Relaxed surfaces of GaTi7C8 (Fm-3m)

Miller indices refer to the conventional cell with roughly a = 8.7 Å. A slab's termination, or an adsorbate's site, needn't be the most stable one. Unless it was free, the lattice is the bulk crystal's, which may come from another functional.

A (100) slab (24 C, 3 Ga and 21 Ti atoms), relaxed in r2SCAN with the first 16 atoms held:
48
Lattice="6.1355 0 0 0 6.1355 0 0 0 25.5762" pbc="T T F"
C 0 0 11.749
C 3.068 0 11.719
Ti 1.534 1.534 11.719
Ti 4.602 1.534 11.719
C 0 3.068 11.719
C 3.068 3.068 11.688
Ti 1.534 4.602 11.719
Ti 4.602 4.602 11.719
Ti 0 0 13.888
Ti 3.068 0 13.888
C 1.513 1.513 13.888
C 4.623 1.513 13.888
Ti 0 3.068 13.888
Ga 3.068 3.068 13.888
C 1.513 4.623 13.888
C 4.623 4.623 13.888
C 0 0 7.219
C 3.068 3.068 7.333
C 3.068 0 7.436
C 0 3.068 7.436
Ti 1.53 1.53 7.476
Ti 4.606 1.53 7.476
Ti 1.53 4.606 7.476
Ti 4.606 4.606 7.476
Ga 0 0 9.538
C 1.556 1.556 9.541
C 4.58 1.556 9.541
C 1.556 4.58 9.541
C 4.58 4.58 9.541
Ti 3.068 0 9.57
Ti 0 3.068 9.57
Ti 3.068 3.068 9.58
C 0 0 16.02
Ti 1.53 1.53 16.024
Ti 4.605 1.53 16.024
Ti 1.53 4.605 16.024
Ti 4.605 4.605 16.024
C 3.068 0 16.078
C 0 3.068 16.078
C 3.068 3.068 16.133
Ga 0 0 18.135
Ti 3.068 0 18.168
Ti 0 3.068 18.168
Ti 3.068 3.068 18.17
C 1.558 1.558 18.261
C 4.578 1.558 18.261
C 1.558 4.578 18.261
C 4.578 4.578 18.261
